Relaxed surfaces of BaLa4Ag5 (P4/mmm)

Miller indices refer to the conventional cell with roughly a = 3.9 Å, c = 19.5 Å. A slab's termination, or an adsorbate's site, needn't be the most stable one. Unless it was free, the lattice is the bulk crystal's, which may come from another functional.

A (110) slab (20 Ag, 4 Ba and 16 La atoms), relaxed in RPBE with the first 20 atoms held:
40
Lattice="5.5669 0 0 0 19.7518 0 0 0 24.1503" pbc="T T F"
Ba 2.783 0 10.683
Ag 0 2.364 10.683
La 2.783 4.124 10.683
Ag 0 6.024 10.683
La 2.783 7.969 10.683
Ag 0 9.876 10.683
La 2.783 11.783 10.683
Ag 0 13.728 10.683
La 2.783 15.628 10.683
Ag 0 17.387 10.683
Ba 0 0 13.467
Ag 2.783 2.364 13.467
La 0 4.124 13.467
Ag 2.783 6.024 13.467
La 0 7.969 13.467
Ag 2.783 9.876 13.467
La 0 11.783 13.467
Ag 2.783 13.728 13.467
La 0 15.628 13.467
Ag 2.783 17.387 13.467
Ba 0 0 7.567
Ag 2.783 2.357 8.039
La 0 4.181 8.004
La 0 7.996 8.005
La 0 11.755 8.005
La 0 15.571 8.004
Ag 2.783 17.395 8.039
Ag 2.783 6.038 8.098
Ag 2.783 9.876 8.083
Ag 2.783 13.714 8.098
Ag 0 2.357 16.111
La 2.783 4.181 16.147
Ag 0 6.038 16.052
La 2.783 7.996 16.146
Ag 0 9.876 16.067
La 2.783 11.755 16.146
Ag 0 13.714 16.052
La 2.783 15.571 16.147
Ag 0 17.395 16.111
Ba 2.783 0 16.583

A (110) slab (20 Ag, 4 Ba and 16 La atoms), relaxed in RPBE with the first 20 atoms held:
40
Lattice="5.5669 0 0 0 19.7518 0 0 0 24.1503" pbc="T T F"
Ba 0 0 6.317
Ag 2.783 2.357 6.789
La 0 4.181 6.754
Ag 2.783 6.038 6.848
La 0 7.996 6.755
Ag 2.783 9.876 6.833
La 0 11.755 6.755
Ag 2.783 13.714 6.848
La 0 15.571 6.754
Ag 2.783 17.395 6.789
Ba 2.783 0 9.433
Ag 0 2.364 9.433
La 2.783 4.124 9.433
Ag 0 6.024 9.433
La 2.783 7.969 9.433
Ag 0 9.876 9.433
La 2.783 11.783 9.433
Ag 0 13.728 9.433
La 2.783 15.628 9.433
Ag 0 17.387 9.433
La 0 4.08 12.216
La 0 7.951 12.173
La 0 11.801 12.173
La 0 15.672 12.216
Ag 2.783 6.008 12.299
Ag 2.783 9.876 12.255
Ag 2.783 13.744 12.299
Ba 0 0 12.372
Ag 2.783 2.349 12.412
Ag 2.783 17.402 12.412
Ag 0 6.039 14.774
Ag 0 9.876 14.766
Ag 0 13.713 14.774
Ag 0 2.389 14.922
La 2.783 8.008 14.913
La 2.783 11.744 14.913
Ag 0 17.362 14.922
La 2.783 4.204 14.984
La 2.783 15.548 14.984
Ba 2.783 0 15.461

A (110) slab with S added as an adsorbate (40 Ag, 8 Ba, 32 La and 1 S atoms), relaxed in RPBE with the first 40 atoms held:
81
Lattice="11.1337 0 0 0 19.7518 0 0 0 24.1503" pbc="T T F"
Ba 0 0 6.317
Ba 5.567 0 6.317
Ag 2.783 2.357 6.789
Ag 8.35 2.357 6.789
La 0 4.181 6.754
La 5.567 4.181 6.754
Ag 2.783 6.038 6.848
Ag 8.35 6.038 6.848
La 0 7.996 6.755
La 5.567 7.996 6.755
Ag 2.783 9.876 6.833
Ag 8.35 9.876 6.833
La 0 11.755 6.755
La 5.567 11.755 6.755
Ag 2.783 13.714 6.848
Ag 8.35 13.714 6.848
La 0 15.571 6.754
La 5.567 15.571 6.754
Ag 2.783 17.395 6.789
Ag 8.35 17.395 6.789
Ba 2.783 0 9.433
Ba 8.35 0 9.433
Ag 0 2.364 9.433
Ag 5.567 2.364 9.433
La 2.783 4.124 9.433
La 8.35 4.124 9.433
Ag 0 6.024 9.433
Ag 5.567 6.024 9.433
La 2.783 7.969 9.433
La 8.35 7.969 9.433
Ag 0 9.876 9.433
Ag 5.567 9.876 9.433
La 2.783 11.783 9.433
La 8.35 11.783 9.433
Ag 0 13.728 9.433
Ag 5.567 13.728 9.433
La 2.783 15.628 9.433
La 8.35 15.628 9.433
Ag 0 17.387 9.433
Ag 5.567 17.387 9.433
La 0.018 4.083 12.203
La 5.546 4.079 12.203
La 0.033 7.955 12.163
La 5.53 7.957 12.163
Ag 8.348 9.874 12.246
La 0.009 11.793 12.166
La 5.556 11.795 12.164
La 5.567 15.673 12.208
La 11.132 15.673 12.208
Ag 8.343 6.005 12.27
Ag 2.781 9.908 12.289
Ag 2.782 13.779 12.294
Ag 8.349 13.755 12.294
Ag 2.781 2.315 12.441
Ag 8.349 2.351 12.399
Ag 2.783 17.392 12.412
Ag 8.35 17.397 12.413
Ba 0.003 19.748 12.366
Ba 5.563 19.747 12.365
Ag 2.781 5.991 12.482
Ag 5.622 6.032 14.687
Ag 11.08 6.031 14.694
Ag 0.021 9.897 14.741
Ag 5.546 9.899 14.741
Ag 5.571 13.721 14.767
Ag 11.13 13.721 14.767
Ag 5.581 2.355 14.894
Ag 11.121 2.356 14.891
La 8.349 8.031 14.881
La 2.783 11.84 14.911
La 8.35 11.762 14.89
Ag 5.57 17.357 14.917
Ag 11.13 17.358 14.917
La 8.349 4.177 14.957
La 2.783 15.563 15.001
La 8.35 15.551 14.993
La 2.783 7.969 15.229
La 2.783 4.174 15.275
Ba 2.784 19.68 15.472
Ba 8.349 19.732 15.454
S 2.743 6.094 17.129
